Relaxed structures: Ag6TaNbS8

One point defect at a time was put into Ag6TaNbS8: Nb-on-Ag antisite (site 2 of 3); Ag vacancy (site 3 of 3). The perfect cell has 32 atoms. Its lattice was held, and the atoms relaxed.

Ag6TaNbS8 (P-4m2), relaxed in r2SCAN+D3(BJ):
{"group": "P-4m2", "cell": {"a": 8.483, "c": 5.998}, "sites": [["Ag", "1a", 0, 0, 0], ["Ag", "1b", 0.5, 0.5, 0], ["Ag", "4i", 0.2489, 0.2489, 0.5], ["Nb", "1d", 0, 0, 0.5], ["S", "4j", 0, 0.2253, 0.7258], ["S", "4k", 0.2755, 0.5, 0.276], ["Ta", "1c", 0.5, 0.5, 0.5]]}

A neutral Nb-on-Ag antisite (site 2 of 3) in Ag6TaNbS8 (P-4m2), 32-atom cell, relaxed in r2SCAN:
{"group": "I-42m", "cell": {"a": 12.137, "c": 12.136}, "sites": [["Ag", "2a", 0, 0, 0], ["Ag", "4c", 0, 0.5, 0], ["Ag", "16j", 0.0037, 0.2503, 0.2506], ["Nb", "2b", 0, 0, 0.5], ["Nb", "4d", 0, 0.5, 0.25], ["S", "8i", 0.1083, 0.1083, 0.3774], ["S", "8i", 0.1107, 0.1107, 0.8576], ["S", "16j", 0.1107, 0.388, 0.639], ["Ta", "4e", 0, 0, 0.2508]]}

A neutral Nb-on-Ag antisite (site 2 of 3) in Ag6TaNbS8 (P-4m2), 32-atom cell, relaxed in PBEsol:
{"group": "I-42m", "cell": {"a": 11.893, "c": 11.891}, "sites": [["Ag", "2a", 0, 0, 0], ["Ag", "4c", 0, 0.5, 0], ["Ag", "16j", 0.0031, 0.2504, 0.2501], ["Nb", "2b", 0, 0, 0.5], ["Nb", "4d", 0, 0.5, 0.25], ["S", "8i", 0.1104, 0.1104, 0.3768], ["S", "8i", 0.1131, 0.1131, 0.8616], ["S", "16j", 0.1129, 0.3856, 0.6367], ["Ta", "4e", 0, 0, 0.2482]]}

A neutral Nb-on-Ag antisite (site 2 of 3) in Ag6TaNbS8 (P-4m2), 32-atom cell, relaxed in r2SCAN+D3(BJ):
{"group": "I-42m", "cell": {"a": 11.997, "c": 11.995}, "sites": [["Ag", "2a", 0, 0, 0], ["Ag", "4c", 0, 0.5, 0], ["Ag", "16j", 0.0051, 0.2502, 0.2497], ["Nb", "2b", 0, 0, 0.5], ["Nb", "4d", 0, 0.5, 0.25], ["S", "8i", 0.11, 0.11, 0.3778], ["S", "8i", 0.1123, 0.1123, 0.8595], ["S", "16j", 0.1114, 0.3857, 0.6375], ["Ta", "4e", 0, 0, 0.2499]]}

A neutral Ag vacancy (site 3 of 3) in Ag6TaNbS8 (P-4m2), 32-atom cell, relaxed in r2SCAN:
31
Lattice="8.5822 0 6.0679 0 8.5822 6.0679 -8.5822 0 6.0679" pbc="T T T"
S -0.011 1.89 1.667
Nb -0.001 0.001 3.034
Ag -2.137 2.137 3.034
S -1.89 0.011 4.401
S 1.913 0.015 4.365
Ag 0.036 0.069 6.087
Ag -4.327 4.218 6.087
S 4.3 2.408 7.748
S -0.071 1.913 7.797
S -4.219 2.382 7.806
S -4.279 6.18 7.761
S 4.303 6.199 7.779
S -0.015 6.669 7.771
Ag -6.414 2.131 9.022
Ag 2.106 2.139 9.031
Nb -0.023 0.023 9.102
Ta -4.269 4.269 9.102
Ta 4.29 4.292 9.102
Ag 2.135 6.447 9.102
Ag -2.131 6.414 9.182
Ag 6.443 6.476 9.173
S -1.913 0.071 10.406
S -2.382 4.219 10.398
S -6.18 4.279 10.442
S 2.383 4.279 10.424
S 1.895 0.01 10.453
S 6.175 4.282 10.456
Ag -4.218 4.327 12.117
Ag 8.513 8.547 12.117
S -0.01 6.687 13.819
Ag 2.137 6.445 15.17

A neutral Ag vacancy (site 3 of 3) in Ag6TaNbS8 (P-4m2), 32-atom cell, relaxed in PBEsol:
31
Lattice="8.4094 0 5.9457 0 8.4094 5.9457 -8.4094 0 5.9457" pbc="T T T"
S -0.01 1.891 1.61
Nb -0.002 0.002 2.973
Ag -2.096 2.096 2.973
S -1.891 0.01 4.336
S 1.909 0.014 4.304
Ag 0.026 0.054 5.961
Ag -4.236 4.144 5.961
S -0.063 1.901 7.616
S -4.139 2.302 7.624
S 4.213 2.321 7.563
S -4.197 6.099 7.575
S 4.216 6.114 7.595
S -0.014 6.5 7.587
Nb -0.015 0.015 8.919
Ag -6.289 2.09 8.855
Ag 2.07 2.097 8.861
Ta -4.19 4.19 8.919
Ta 4.203 4.206 8.919
Ag 2.093 6.316 8.919
Ag -2.09 6.289 8.982
Ag 6.312 6.339 8.976
S -1.901 0.063 10.221
S -2.302 4.139 10.214
S 2.295 4.193 10.243
S 1.9 0.006 10.268
S -6.099 4.197 10.262
S 6.089 4.197 10.274
Ag -4.144 4.236 11.876
Ag 8.356 8.383 11.876
S -0.006 6.509 13.515
Ag 2.096 6.313 14.864

A neutral Ag vacancy (site 3 of 3) in Ag6TaNbS8 (P-4m2), 32-atom cell, relaxed in r2SCAN+D3(BJ):
31
Lattice="8.4831 0 5.9977 0 8.4831 5.9977 -8.4831 0 5.9977" pbc="T T T"
S -0.007 1.899 1.637
Nb -0.003 0.003 2.999
Ag -2.114 2.114 2.999
S 1.909 0.013 4.339
S -1.899 0.007 4.361
Ag 0.022 0.095 6.019
Ag -4.271 4.135 6.019
S 4.244 2.354 7.645
S -0.117 1.944 7.7
S -4.122 2.295 7.71
S -4.213 6.106 7.659
S 4.25 6.15 7.667
S -0.013 6.574 7.657
Ag -6.318 2.089 8.903
Ag 2.06 2.134 8.912
Nb -0.048 0.048 8.997
Ta -4.191 4.191 8.997
Ta 4.239 4.244 8.997
Ag 2.109 6.374 8.997
Ag -2.089 6.318 9.09
Ag 6.349 6.423 9.081
S 1.876 0.026 10.342
S -1.944 0.117 10.293
S -2.295 4.122 10.283
S -6.106 4.213 10.334
S 2.333 4.233 10.327
S 6.129 4.239 10.348
Ag -4.135 4.271 11.974
Ag 8.388 8.462 11.974
S -0.026 6.607 13.649
Ag 2.114 6.369 14.994
